Relaxed surfaces of CuGa3As2Se2 (P-4m2)

Miller indices refer to the conventional cell with roughly a = 4.1 Å, c = 11.3 Å. A slab's termination, or an adsorbate's site, needn't be the most stable one. Unless it was free, the lattice is the bulk crystal's, which may come from another functional.

A (001) slab (8 As, 4 Cu, 12 Ga and 8 Se atoms), relaxed in r2SCAN+rVV10 with the first 18 atoms held:
32
Lattice="5.6013 0 0 0 5.6013 0 0 0 36.6052" pbc="T T F"
Ga 0 0 12.686
Ga 2.801 2.801 12.686
As 4.201 1.4 14.108
As 1.4 4.201 14.108
Ga 2.801 0 15.516
Ga 0 2.801 15.516
Se 1.4 1.4 16.961
Se 4.201 4.201 16.961
Cu 0 0 18.303
Cu 2.801 2.801 18.303
Se 4.201 1.4 19.644
Se 1.4 4.201 19.644
Ga 2.801 0 21.09
Ga 0 2.801 21.09
As 1.4 1.4 22.498
As 4.201 4.201 22.498
Ga 0 0 23.919
Ga 2.801 2.801 23.919
Cu 0 0 8.205
Se 4.035 1.567 8.366
Se 1.567 4.035 8.366
Ga 2.801 0 9.837
Ga 0 2.801 9.837
As 1.392 1.392 11.265
As 4.209 4.209 11.265
As 4.193 1.409 25.341
As 1.409 4.193 25.341
Ga 2.801 0 26.769
Ga 0 2.801 26.769
Se 1.234 1.234 28.239
Se 4.367 4.367 28.239
Cu 2.801 2.801 28.4

A (114) slab (12 As, 6 Cu, 18 Ga and 12 Se atoms), relaxed in r2SCAN+rVV10:
48
Lattice="5.6013 0 0 0 15.8641 0 0 0 24.143" pbc="T T F"
As 4.348 4.017 6.811
As 4.256 7.994 6.881
Se 4.06 11.875 6.857
Se 4.292 15.853 7.031
Ga 3.123 5.984 7.532
Ga 3.197 2.06 7.561
Ga 3.044 9.934 7.66
Cu 3.192 13.86 7.682
Cu 5.29 11.939 8.884
Ga 5.526 3.99 8.991
Ga 5.468 7.95 9.009
As 1.35 1.986 9.104
As 1.32 5.985 9.129
Se 1.311 13.777 9.084
Ga 5.6 15.813 9.083
Se 1.188 10.014 9.183
As 4.137 0.004 11.044
As 4.156 4.007 11.047
Cu 2.701 9.918 11.049
Se 4.122 11.866 11.007
Ga 2.749 2.021 11.12
Ga 2.724 5.991 11.134
Se 4.132 7.988 11.104
Ga 2.729 13.866 11.092
Ga 5.55 -0.001 13.023
Se 1.332 9.896 13.039
Ga 5.525 11.893 13.009
As 1.336 2.016 13.1
Ga 5.53 4.018 13.051
Se 1.322 6.019 13.136
Cu 5.501 7.966 13.094
As 1.355 13.877 13.096
As 4.151 0.034 15.039
Se 3.989 7.87 14.961
As 4.121 11.899 15.014
Ga 2.799 2.072 15.06
Se 4.112 4.107 15.059
Ga 2.667 9.934 15.134
Ga 2.726 13.895 15.152
Cu 2.489 5.946 15.259
Cu 0.391 4.024 16.461
Ga 0.244 7.95 16.483
Ga 0.322 11.9 16.611
Ga 0.396 15.824 16.582
Se 1.492 2.032 17.112
Se 1.259 6.01 17.286
As 1.456 9.89 17.262
As 1.547 13.867 17.332

A (100) slab (6 As, 3 Cu, 9 Ga and 6 Se atoms), relaxed in r2SCAN+rVV10 with the first 8 atoms held:
24
Lattice="3.9607 0 0 0 11.2326 0 0 0 24.0418" pbc="T T F"
Cu 0 0 11.031
As 1.98 4.195 11.031
Ga 0 5.616 11.031
Se 1.98 9.891 11.031
Se 0 1.342 13.011
Ga 1.98 2.787 13.011
As 0 7.038 13.011
Ga 1.98 8.446 13.011
As 1.98 4.061 6.782
Se 1.98 9.733 7.011
Ga 0 5.249 7.481
Cu 0 10.792 7.648
Ga 1.98 2.872 8.928
Ga 1.98 8.471 8.991
Se 0 1.413 9.082
As 0 7.055 9.081
As 1.98 4.196 15.014
Se 1.98 9.96 14.962
Cu 0 0.175 15.119
Ga 0 5.681 15.092
Ga 1.98 2.264 16.435
Ga 1.98 8.078 16.451
As 0 6.942 17.214
Se 0 1.215 17.319

A (201) slab (12 As, 6 Cu, 18 Ga and 12 Se atoms), relaxed in r2SCAN+rVV10 with the first 18 atoms held:
48
Lattice="3.9607 0 0 0 22.8117 0 0 0 25.6088" pbc="T T F"
Cu 0 10.374 10.738
Se 0 0.29 10.971
Ga 1.98 1.713 11.221
As 1.98 14.506 11.466
Ga 0 15.905 11.713
As 0 5.899 11.96
Ga 1.98 7.286 12.204
Se 1.98 20.115 12.455
Cu 0 21.436 12.688
Se 0 11.352 12.921
Ga 1.98 12.775 13.172
As 1.98 2.756 13.416
Ga 0 4.156 13.663
As 0 16.961 13.91
Ga 1.98 18.348 14.154
Se 1.98 8.365 14.405
Cu 0 9.687 14.638
Se 0 22.414 14.871
Se 0 0.844 6.863
As 1.98 15.064 7.328
Ga 1.98 1.872 7.717
As 0 6.523 7.797
Ga 0 16.11 8.203
Se 1.98 20.729 8.477
Ga 1.98 7.526 8.737
Cu 0 22.03 8.773
Se 0 12 8.965
Ga 1.98 13.436 9.186
As 1.98 3.46 9.507
Ga 0 4.92 9.667
As 0 17.688 10.041
Ga 1.98 19.108 10.175
Se 1.98 9.072 10.569
Ga 1.98 1.065 15.24
As 1.98 13.863 15.364
Ga 0 15.279 15.706
As 0 5.221 15.831
Cu 0 20.499 16.118
Ga 1.98 6.59 16.154
Se 1.98 19.365 16.434
Ga 1.98 11.796 16.536
Se 0 10.535 17.027
Ga 0 3.165 17.09
As 1.98 1.87 17.566
Ga 1.98 17.251 17.568
Cu 0 8.417 17.995
As 0 15.995 18.072
Se 1.98 7.363 18.391

A (312) slab (18 As, 9 Cu, 27 Ga and 18 Se atoms), relaxed in r2SCAN+rVV10 with the first 28 atoms held:
72
Lattice="12.5518 0 0 -4.9993 11.484 0 0 0 24.8548" pbc="T T F"
Se 8.226 2.898 10.45
As -0.62 8.609 10.433
Ga 1.244 0.542 10.737
Ga 5.058 6.3 10.747
Se 8.128 9.686 11.034
As 4.423 3.975 11.051
Cu 10.052 1.644 11.353
Ga 1.277 7.386 11.353
As 0.63 5.055 11.655
Se 4.477 10.828 11.672
Ga 6.308 2.746 11.969
Ga -2.505 8.472 11.96
As 5.673 0.421 12.274
Se 9.378 6.132 12.257
Ga 2.526 3.832 12.576
Cu 6.303 9.574 12.576
As 1.879 1.501 12.878
Se 5.727 7.274 12.895
Ga -1.255 4.918 13.182
Ga 2.559 10.676 13.192
Se 10.628 2.578 13.479
As 1.924 8.351 13.496
Ga 3.776 0.278 13.798
Cu 7.552 6.02 13.798
Se 6.977 3.72 14.117
As -1.87 9.431 14.1
Ga -0.006 1.364 14.405
Ga 3.809 7.122 14.414
As 5.619 3.011 7.121
Se -3.215 8.614 7.188
Ga -3.636 11.121 7.373
As 1.815 4.063 7.667
Ga 5.541 5.279 7.829
Se 5.476 9.812 7.794
Ga 3.182 5.944 8.125
Cu 11.74 0.157 8.235
Se -1.881 5.154 8.442
As 1.814 10.95 8.358
Ga 7.023 1.823 8.623
Ga -1.777 7.506 8.627
Ga 3.711 2.908 8.786
Cu 7.486 8.941 8.776
As 3.08 0.574 9.134
Se 7.011 6.518 9.297
Ga 0.146 4.152 9.401
Ga 3.762 9.994 9.435
Se -0.651 1.809 9.861
As 3.161 7.608 9.872
Cu 8.884 5.214 10.048
Ga 0.049 10.969 10.036
As 3.168 4.784 14.774
Se 6.945 10.495 14.77
Cu 8.871 2.626 15.127
Ga 0.022 8.3 15.114
Se 8.23 0.127 15.414
As -0.61 5.843 15.402
Ga 5.161 3.671 15.652
Ga -3.585 9.452 15.769
Cu 4.896 9.954 15.752
As 4.48 1.373 15.922
Se 8.065 7.152 15.915
Ga 1.14 4.185 15.95
Ga 9.709 5.5 16.268
Ga 1.072 11.135 16.411
Se 4.266 7.9 16.63
As 0.388 2.095 16.804
Cu 6.031 6.415 16.87
Ga 2.427 0.788 16.991
Se 8.788 3.589 17.29
As 0.015 9.249 17.435
Se 6.324 4.326 17.704
As -2.363 10.027 17.853

A (213) slab (14 As, 7 Cu, 21 Ga and 14 Se atoms), relaxed in r2SCAN+rVV10 with the first 21 atoms held:
56
Lattice="8.8565 0 0 -1.7713 12.4261 0 0 0 25.1837" pbc="T T F"
Ga 5.314 9.622 10.682
As 3.543 11.285 10.874
Ga 2.657 6.685 11.091
As 0.886 8.337 11.29
Cu 0 3.787 11.482
Se 7.085 5.379 11.709
Ga 6.2 0.889 11.873
Se 4.428 2.574 12.056
Ga 1.771 10.379 12.283
As 0 12.043 12.476
Ga -0.886 7.443 12.692
As 6.2 9.094 12.891
Cu 5.314 4.545 13.083
Se 3.543 6.136 13.31
Ga 2.657 1.647 13.475
Se 0.886 3.332 13.657
Ga 7.085 11.137 13.884
As 7.085 0.374 14.077
Ga 4.428 8.2 14.293
As 2.657 9.852 14.492
Cu 1.771 5.302 14.685
Se 5.981 0.301 7.197
As 1.495 9.785 7.365
Ga 5.329 10.7 7.668
Ga 3.628 8.926 7.846
As -0.892 6.659 7.9
Se 5.247 3.986 8.257
Ga 2.441 11.712 8.625
Se 2.54 1.035 8.724
Cu 6.479 2.08 8.654
Ga 0.046 8.694 8.988
Ga 6.12 5.893 9.341
As 7.136 10.458 9.253
Ga 0.128 5.292 9.466
Cu 3.909 2.721 9.708
As 4.393 7.562 9.686
Ga 0.915 0.104 10.232
Se 2.111 4.436 10.3
Se 7.979 1.797 10.436
Se 0.02 6.897 14.889
Ga 8.034 2.297 15.199
Se 6.273 4.108 15.307
Ga 3.623 11.875 15.57
As 3.517 1.118 15.739
Cu 6.807 6.343 15.788
Ga 1.064 8.838 16.045
As -0.766 10.492 16.024
Ga 4.148 3.425 16.179
Se 5.172 7.762 16.612
Ga 1.386 0.34 16.665
Se 2.478 4.76 16.988
Ga 5.939 10.061 16.974
Cu 2.978 6.972 17.328
As 8.315 1.456 17.536
As 4.813 12.018 17.772
Se 1.706 8.66 18.231

A (312) slab (18 As, 9 Cu, 27 Ga and 18 Se atoms), relaxed in r2SCAN+rVV10 with the first 26 atoms held:
72
Lattice="12.5518 0 0 -4.9993 11.484 0 0 0 25.1514" pbc="T T F"
Ga 1.244 0.542 10.737
Ga 5.058 6.3 10.747
Se 8.128 9.686 11.034
As 4.423 3.975 11.051
Cu 10.052 1.644 11.353
Ga 1.277 7.386 11.353
As 0.63 5.055 11.655
Se 4.477 10.828 11.672
Ga 6.308 2.746 11.969
Ga -2.505 8.472 11.96
As 5.673 0.421 12.274
Se 9.378 6.132 12.257
Ga 2.526 3.832 12.576
Cu 6.303 9.574 12.576
As 1.879 1.501 12.878
Se 5.727 7.274 12.895
Ga -1.255 4.918 13.182
Ga 2.559 10.676 13.192
Se 10.628 2.578 13.479
As 1.924 8.351 13.496
Ga 3.776 0.278 13.798
Cu 7.552 6.02 13.798
Se 6.977 3.72 14.117
As -1.87 9.431 14.1
Ga -0.006 1.364 14.405
Ga 3.809 7.122 14.414
Se -3.221 8.659 7.199
Ga -3.563 11.219 7.327
As 5.882 3.958 7.658
As 1.791 4.062 7.655
Se 5.511 9.817 7.798
Cu 11.776 0.21 8.121
As 1.803 11.225 8.294
Se -1.936 5.179 8.454
Ga 2.528 6.065 8.469
Ga -1.795 7.53 8.641
Ga 7 2.099 8.723
Cu 7.572 9.174 8.758
Ga 3.798 3.091 8.869
Se 6.7 5.986 8.939
As 3.12 0.703 9.089
Ga 0.055 4.145 9.45
Ga 3.778 10.276 9.364
Se -0.669 1.796 9.818
As 3.228 7.762 9.898
Ga 0.06 11.05 10.021
Cu 8.741 5.3 10.054
As -0.598 8.655 10.397
Se 8.276 2.971 10.571
As 3.128 4.793 14.669
Se 6.954 10.453 14.777
Ga -0.004 8.251 15.105
Cu 8.927 2.677 15.2
Se 8.184 0.197 15.372
As -0.591 5.845 15.377
Ga 5.083 3.697 15.594
Cu 4.853 10.083 15.713
Ga -3.589 9.346 15.788
As 4.469 1.378 15.895
Se 8.165 7.022 15.941
Ga 1.225 4.402 16.259
Ga 9.822 5.321 16.42
Ga 1.046 11.139 16.38
Se 4.213 7.957 16.638
As 0.415 2.146 16.764
Cu 6.105 6.533 16.813
Ga 2.403 0.792 16.951
Se 9.17 3.421 17.421
As 0.023 9.242 17.409
Ga 3.111 5.628 17.503
Se 5.328 4.564 17.833
As -2.355 10.027 17.828
